Relaxed structures: Fm-3m HfO2(111) on P63/mmc SrIn2P2(0001)

4 cells of HfO2(111) on 3 of SrIn2P2(0001), with [1-10] along [1-100]; the film is strained by −0.1% and −0.1% in the plane and +0.3% along its normal. The learned potential PET-MAD placed the film on the substrate, for up to three pairs of terminations. DFT then relaxed up to 6 Å on each side of the interface, with the rest of the substrate held and the rest of the film rigid, and the same atoms of each slab alone.

The interface (28 Hf, 18 In, 56 O, 18 P and 9 Sr atoms), relaxed in r2SCAN+rVV10:
129
Lattice="0 7.1145 0 -6.1614 -3.5573 0 0 0 60.48" pbc="T T F"
In -4.108 -2.37 7.449
In -2.054 1.188 7.449
In 0 4.745 7.449
P -2.054 -1.183 8.662
P -4.108 2.374 8.662
P 0 2.374 8.662
Sr -4.107 0.002 10.589
Sr 0 0.002 10.589
Sr -2.054 3.559 10.589
P -4.108 -2.372 12.572
P -2.054 1.186 12.572
P 0 4.743 12.572
In -2.054 -1.186 13.706
In -4.108 2.371 13.706
In 0 2.372 13.706
In -2.054 -1.186 16.485
In -4.108 2.371 16.485
In 0 2.372 16.485
P -4.108 -2.372 17.62
P -2.054 1.186 17.62
P 0 4.743 17.62
Sr -4.108 0 19.566
Sr 0 0 19.566
Sr -2.054 3.557 19.566
P -2.054 -1.186 21.512
P -4.108 2.371 21.512
P 0 2.372 21.512
In -4.108 -2.372 22.646
In -2.054 1.186 22.646
In 0 4.743 22.646
In -4.108 -2.372 25.425
In -2.054 1.186 25.425
In 0 4.743 25.425
P -2.054 -1.186 26.56
P -4.108 2.371 26.56
P 0 2.372 26.56
Sr -4.126 -0.041 28.494
Sr -0.039 0.018 28.519
Sr -2.093 3.571 28.507
P -0.028 4.715 30.365
P -2.161 1.188 30.452
P -4.145 -2.355 30.605
In -4.224 2.356 31.521
In -0.12 2.391 31.568
In -1.983 5.937 31.721
O -4.74 2.332 33.612
O -2.192 0.765 34.136
O -2.188 3.95 34.08
O -5.242 -1.188 34.209
Hf -1.273 5.919 34.608
Hf -1.113 2.368 34.756
Hf -4.191 0.616 34.893
Hf -4.189 4.104 34.879
O -3.079 -1.212 35.467
O -0.036 0.257 35.465
O -0.058 4.452 35.484
O -3.355 2.373 35.743
O -0.994 2.353 36.814
O -4.254 0.418 36.982
O -4.264 4.309 36.984
O -1.205 5.923 37.265
Hf -0.118 0.569 37.707
Hf -0.121 4.153 37.707
Hf -3.2 -1.198 37.784
Hf -3.201 2.359 37.786
O -5.178 2.358 38.413
O -2.184 0.702 38.464
O -2.181 4.021 38.458
O -5.32 -1.192 38.56
O -3.211 -1.195 39.945
O -0.131 0.583 39.945
O -3.211 2.362 39.945
O -0.131 4.141 39.945
Hf -5.265 -1.195 40.676
Hf -2.184 0.584 40.676
Hf -5.265 2.362 40.676
Hf -2.184 4.141 40.676
O -4.239 0.584 41.408
O -1.158 2.362 41.408
O -4.239 4.141 41.408
O -1.158 5.919 41.408
O -5.265 -1.195 42.863
O -2.185 0.583 42.863
O -5.265 2.362 42.863
O -2.185 4.141 42.863
Hf -4.238 0.584 43.594
Hf -1.158 2.362 43.594
Hf -4.238 4.141 43.594
Hf -1.158 5.92 43.594
O -3.212 -1.195 44.326
O -0.131 0.584 44.326
O -3.212 2.362 44.326
O -0.131 4.141 44.326
O -4.238 0.583 45.781
O -1.158 2.362 45.781
O -4.238 4.141 45.781
O -1.158 5.919 45.781
Hf -3.211 -1.195 46.512
Hf -0.131 0.584 46.512
Hf -3.211 2.362 46.512
Hf -0.131 4.141 46.512
O -5.266 -1.195 47.244
O -2.185 0.583 47.244
O -5.266 2.362 47.244
O -2.185 4.141 47.244
O -3.211 -1.196 48.71
O -0.131 0.583 48.71
O -3.211 2.361 48.71
O -0.131 4.14 48.71
Hf -5.269 -1.196 49.44
Hf -2.189 0.583 49.44
Hf -5.269 2.362 49.44
Hf -2.189 4.14 49.44
O -4.239 0.583 50.186
O -1.158 2.361 50.186
O -4.239 4.14 50.186
O -1.158 5.919 50.186
O -5.265 -1.196 51.586
O -2.184 0.583 51.586
O -5.265 2.361 51.586
O -2.184 4.14 51.586
Hf -4.241 0.579 52.321
Hf -1.16 2.358 52.321
Hf -4.241 4.136 52.321
Hf -1.16 5.915 52.321
O -3.21 -1.195 53.121
O -0.13 0.584 53.121
O -3.21 2.362 53.121
O -0.13 4.141 53.121

The strained slab of Fm-3m HfO2(111) alone (28 Hf and 56 O atoms), relaxed in r2SCAN+rVV10:
84
Lattice="0 7.1145 0 -6.1614 -3.5573 0 0 0 33.6" pbc="T T F"
O -5.755 -1.243 7.276
O -2.674 0.535 7.276
O -5.755 2.314 7.276
O -2.674 4.093 7.276
Hf -4.729 0.535 8.069
Hf -1.648 2.314 8.069
Hf -4.729 4.093 8.069
Hf -1.648 5.871 8.069
O -3.701 -1.243 8.804
O -0.621 0.535 8.804
O -3.701 2.314 8.804
O -0.621 4.093 8.804
O -4.729 0.536 10.207
O -1.648 2.315 10.207
O -4.729 4.093 10.207
O -1.648 5.872 10.207
Hf -3.703 -1.243 10.948
Hf -0.622 0.536 10.948
Hf -3.703 2.314 10.948
Hf -0.622 4.093 10.948
O -5.756 -1.242 11.682
O -2.675 0.536 11.682
O -5.756 2.315 11.682
O -2.675 4.093 11.682
O -3.703 -1.242 13.151
O -0.622 0.537 13.151
O -3.703 2.315 13.151
O -0.622 4.094 13.151
Hf -5.757 -1.242 13.882
Hf -2.676 0.537 13.882
Hf -5.757 2.316 13.882
Hf -2.676 4.094 13.882
O -4.73 0.537 14.614
O -1.65 2.316 14.614
O -4.73 4.094 14.614
O -1.65 5.873 14.614
O -5.757 -1.242 16.069
O -2.676 0.537 16.069
O -5.757 2.315 16.069
O -2.676 4.094 16.069
Hf -4.73 0.537 16.8
Hf -1.649 2.316 16.8
Hf -4.73 4.094 16.8
Hf -1.649 5.873 16.8
O -3.704 -1.242 17.531
O -0.623 0.537 17.531
O -3.704 2.316 17.531
O -0.623 4.094 17.531
O -4.73 0.537 18.986
O -1.649 2.315 18.986
O -4.73 4.094 18.986
O -1.649 5.873 18.986
Hf -3.703 -1.242 19.718
Hf -0.622 0.537 19.718
Hf -3.703 2.316 19.718
Hf -0.622 4.094 19.718
O -5.757 -1.242 20.449
O -2.677 0.537 20.449
O -5.757 2.316 20.449
O -2.677 4.094 20.449
O -3.703 -1.242 21.915
O -0.622 0.536 21.915
O -3.703 2.315 21.915
O -0.622 4.093 21.915
Hf -5.761 -1.242 22.646
Hf -2.68 0.537 22.646
Hf -5.761 2.315 22.646
Hf -2.68 4.094 22.646
O -4.73 0.536 23.391
O -1.65 2.315 23.391
O -4.73 4.093 23.391
O -1.65 5.872 23.391
O -5.756 -1.243 24.792
O -2.675 0.536 24.792
O -5.756 2.315 24.792
O -2.675 4.093 24.792
Hf -4.733 0.533 25.527
Hf -1.652 2.311 25.527
Hf -4.733 4.09 25.527
Hf -1.652 5.868 25.527
O -3.702 -1.242 26.327
O -0.621 0.537 26.327
O -3.702 2.315 26.327
O -0.621 4.094 26.327
